Relaxed structures from a DFT study of these cases:
- As in place of one Al atom in the top plane of the Al-terminated Al3Ta(110) surface
- As in place of one Al atom 1.1 Å below the Al-terminated Al3Ta(110) surface
- As in place of one Al atom 4.0 Å below the Al-terminated Al3Ta(110) surface
- As in place of one Al atom 5.3 Å below the Al-terminated Al3Ta(110) surface

They can include metastable forms, forms that only their symmetry keeps from distorting, and reference structures, such as a clean host or a free molecule. Many lattices were held, and may come from another functional. Learned potentials proposed many of the starting structures, and made any amorphous part.

A slab (41 Al, 1 As and 12 Ta atoms), relaxed in rev-vdW-DF2 with the first 18 atoms held:
54
Lattice="8.5481 0 0 -4.2741 8.1571 0 0 0 24.4" pbc="T T F"
Al 2.137 1.359 5.5
Al 6.411 1.359 5.5
Al -2.137 4.079 5.5
Al 2.137 4.079 5.5
Al -2.137 6.798 5.5
Al 2.137 6.798 5.5
Ta 0 0 6.859
Al 4.274 0 6.859
Al 0 2.719 6.859
Ta 4.274 2.719 6.859
Ta 0 5.438 6.859
Al 4.274 5.438 6.859
Al 2.137 1.359 8.219
Al 6.411 1.359 8.219
Al -2.137 4.079 8.219
Al 2.137 4.079 8.219
Al -2.137 6.798 8.219
Al 2.137 6.798 8.219
Al 0 0 9.588
Ta 4.274 0 9.613
Ta 0.002 2.719 9.605
Al 4.277 2.72 9.59
Al -0.002 5.437 9.59
Ta 4.272 5.438 9.605
Al 2.137 1.358 10.945
Al 6.414 1.362 10.936
Al -2.137 4.078 10.947
Al 2.137 4.078 10.939
Al -2.14 6.794 10.936
Al 2.137 6.799 10.946
Ta 0 0 12.308
Al 4.274 0 12.318
Al 0.01 2.717 12.315
Ta 4.28 2.723 12.32
Ta -0.006 5.434 12.32
Al 4.266 5.44 12.315
Al 6.412 1.358 13.62
Al 2.137 4.079 13.642
Al -2.138 6.799 13.62
Al 2.139 1.356 13.651
Al -2.137 4.078 13.68
Al 2.135 6.801 13.651
Ta 4.274 0 15.026
Ta -0.005 2.703 14.997
Ta 4.278 5.455 14.997
Al 0 0 15.227
Al 4.245 2.72 15.21
Al 0.029 5.437 15.21
Al 6.398 1.339 16.251
Al 2.113 1.387 16.303
Al 2.137 4.078 16.304
Al -2.124 6.817 16.25
Al 2.161 6.77 16.303
As -2.137 4.078 16.398

A slab (41 Al, 1 As and 12 Ta atoms), relaxed in rev-vdW-DF2 with the first 18 atoms held:
54
Lattice="8.5481 0 0 -4.2741 8.1571 0 0 0 24.4" pbc="T T F"
Al 2.137 1.359 5.5
Al 6.411 1.359 5.5
Al -2.137 4.079 5.5
Al 2.137 4.079 5.5
Al -2.137 6.798 5.5
Al 2.137 6.798 5.5
Ta 0 0 6.859
Al 4.274 0 6.859
Al 0 2.719 6.859
Ta 4.274 2.719 6.859
Ta 0 5.438 6.859
Al 4.274 5.438 6.859
Al 2.137 1.359 8.219
Al 6.411 1.359 8.219
Al -2.137 4.079 8.219
Al 2.137 4.079 8.219
Al -2.137 6.798 8.219
Al 2.137 6.798 8.219
Al 0 0 9.599
Ta 4.274 0 9.61
Ta 0 2.716 9.614
Al 4.275 2.72 9.584
Al 0.001 5.437 9.584
Ta 4.274 5.441 9.614
Al 2.134 1.358 10.937
Al 6.414 1.358 10.937
Al -2.137 4.078 10.94
Al 2.137 4.079 10.94
Al -2.14 6.799 10.937
Al 2.14 6.799 10.937
Al 4.274 0 12.294
Al 0.001 2.711 12.318
Ta 4.274 2.725 12.31
Ta 0 5.432 12.31
Al 4.275 5.446 12.318
Ta 0 0 12.381
Al 2.177 1.367 13.632
Al 6.371 1.367 13.632
Al -2.137 4.078 13.647
Al 2.137 4.079 13.648
Al -2.097 6.79 13.632
Al 2.097 6.79 13.632
Ta 4.274 0 15
Ta 0 2.637 15.01
Ta 4.274 5.52 15.01
Al 4.274 2.761 15.195
Al 0 5.396 15.195
As -0.001 0 15.355
Al 2.21 1.365 16.302
Al 6.337 1.365 16.302
Al -2.137 4.078 16.302
Al 2.137 4.079 16.302
Al -2.064 6.792 16.301
Al 2.063 6.792 16.302

A slab (41 Al, 1 As and 12 Ta atoms), relaxed in rev-vdW-DF2 with the first 18 atoms held:
54
Lattice="8.5481 0 0 -4.2741 8.1571 0 0 0 24.4" pbc="T T F"
Al 2.137 1.359 5.5
Al 6.411 1.359 5.5
Al -2.137 4.079 5.5
Al 2.137 4.079 5.5
Al -2.137 6.798 5.5
Al 2.137 6.798 5.5
Ta 0 0 6.859
Al 4.274 0 6.859
Al 0 2.719 6.859
Ta 4.274 2.719 6.859
Ta 0 5.438 6.859
Al 4.274 5.438 6.859
Al 2.137 1.359 8.219
Al 6.411 1.359 8.219
Al -2.137 4.079 8.219
Al 2.137 4.079 8.219
Al -2.137 6.798 8.219
Al 2.137 6.798 8.219
Al 0 0 9.58
Ta 4.274 0 9.606
Ta 0 2.723 9.613
Al 4.275 2.718 9.592
Al 0 5.439 9.592
Ta 4.274 5.434 9.613
Al 2.138 1.36 10.936
Al 6.411 1.36 10.936
Al -2.137 6.797 10.936
Al 2.137 6.797 10.936
Al -2.137 4.078 10.954
Al 2.137 4.078 10.954
Ta 0 0 12.249
Al 4.275 0 12.317
Al 0.001 2.7 12.34
Ta 4.274 2.726 12.317
Ta 0 5.43 12.317
Al 4.274 5.457 12.34
Al 2.109 1.345 13.639
Al 6.44 1.345 13.64
Al -2.165 6.812 13.639
Al 2.166 6.812 13.64
Al -2.137 4.078 13.666
Al 2.137 4.079 13.666
Ta 4.274 0 15.021
Ta 0 2.632 15.067
Ta 4.274 5.525 15.067
Al 4.274 2.78 15.176
Al 0 5.377 15.176
Al 2.212 1.367 16.284
Al 6.337 1.367 16.284
Al -2.137 4.079 16.328
Al 2.137 4.079 16.328
Al -2.063 6.79 16.284
Al 2.063 6.79 16.284
As 0 0 16.525

A slab (41 Al, 1 As and 12 Ta atoms), relaxed in rev-vdW-DF2 with the first 18 atoms held:
54
Lattice="8.5481 0 0 -4.2741 8.1571 0 0 0 24.4" pbc="T T F"
Al 2.137 1.359 5.5
Al 6.411 1.359 5.5
Al -2.137 4.079 5.5
Al 2.137 4.079 5.5
Al -2.137 6.798 5.5
Al 2.137 6.798 5.5
Ta 0 0 6.859
Al 4.274 0 6.859
Al 0 2.719 6.859
Ta 4.274 2.719 6.859
Ta 0 5.438 6.859
Al 4.274 5.438 6.859
Al 2.137 1.359 8.219
Al 6.411 1.359 8.219
Al -2.137 4.079 8.219
Al 2.137 4.079 8.219
Al -2.137 6.798 8.219
Al 2.137 6.798 8.219
Ta 4.274 0.011 9.608
Ta 0 2.708 9.608
Al 4.275 2.722 9.583
Al 0.001 5.438 9.573
Al 4.274 8.154 9.583
Ta 4.274 5.438 9.683
Al 2.136 1.359 10.941
Al 6.411 1.359 10.942
Al -2.085 4.068 10.934
Al 2.085 4.068 10.934
Al -2.085 6.808 10.934
Al 2.085 6.808 10.934
Al 4.274 0.02 12.309
Al 0 2.699 12.31
Ta 4.274 2.777 12.307
Ta 0 5.438 12.299
As 4.274 5.438 12.312
Ta 4.274 8.099 12.307
Al 2.137 1.359 13.643
Al 6.411 1.359 13.643
Al -2.074 4.074 13.65
Al 2.074 4.074 13.65
Al -2.074 6.802 13.65
Al 2.074 6.802 13.65
Ta 4.273 5.438 14.899
Ta 4.273 0.011 15.005
Ta -0.001 2.708 15.005
Al 4.273 2.73 15.243
Al 4.273 8.146 15.243
Al -0.001 5.438 15.275
Al 2.136 1.359 16.281
Al 6.41 1.359 16.281
Al 2.145 4.087 16.279
Al 6.402 4.087 16.279
Al -2.147 6.789 16.279
Al 2.145 6.789 16.279

A slab (41 Al, 1 As and 12 Ta atoms), relaxed in rev-vdW-DF2 with the first 18 atoms held:
54
Lattice="8.5481 0 0 -4.2741 8.1571 0 0 0 24.4" pbc="T T F"
Al 2.137 1.359 5.5
Al 6.411 1.359 5.5
Al -2.137 4.079 5.5
Al 2.137 4.079 5.5
Al -2.137 6.798 5.5
Al 2.137 6.798 5.5
Ta 0 0 6.859
Al 4.274 0 6.859
Al 0 2.719 6.859
Ta 4.274 2.719 6.859
Ta 0 5.438 6.859
Al 4.274 5.438 6.859
Al 2.137 1.359 8.219
Al 6.411 1.359 8.219
Al -2.137 4.079 8.219
Al 2.137 4.079 8.219
Al -2.137 6.798 8.219
Al 2.137 6.798 8.219
Al 0.001 0 9.583
Ta 4.274 0 9.623
Ta 0.026 2.749 9.644
Al 4.355 2.69 9.562
Ta 4.248 5.408 9.644
Al -0.08 5.467 9.562
Al 2.136 1.326 10.951
Al 6.412 1.359 10.954
Al -2.137 4.078 10.957
As 2.137 4.078 10.965
Al -2.137 6.798 10.954
Al 2.138 6.831 10.95
Ta 0 0 12.309
Al 4.275 0 12.329
Ta 4.247 2.749 12.29
Ta 0.027 5.408 12.29
Al -0.083 2.689 12.354
Al 4.358 5.468 12.354
Al 2.139 1.365 13.659
Al 6.399 1.351 13.67
Al -2.137 4.078 13.677
Al 2.137 4.078 13.709
Al -2.125 6.806 13.67
Al 2.136 6.792 13.659
Ta 4.274 0 15.02
Ta -0.001 2.723 15.024
Ta 4.275 5.434 15.024
Al 0 0 15.272
Al 4.271 2.718 15.263
Al 0.003 5.438 15.263
Al 2.139 1.364 16.305
Al 6.411 1.359 16.307
Al -2.137 4.078 16.309
Al 2.137 4.078 16.341
Al -2.138 6.798 16.307
Al 2.135 6.793 16.305
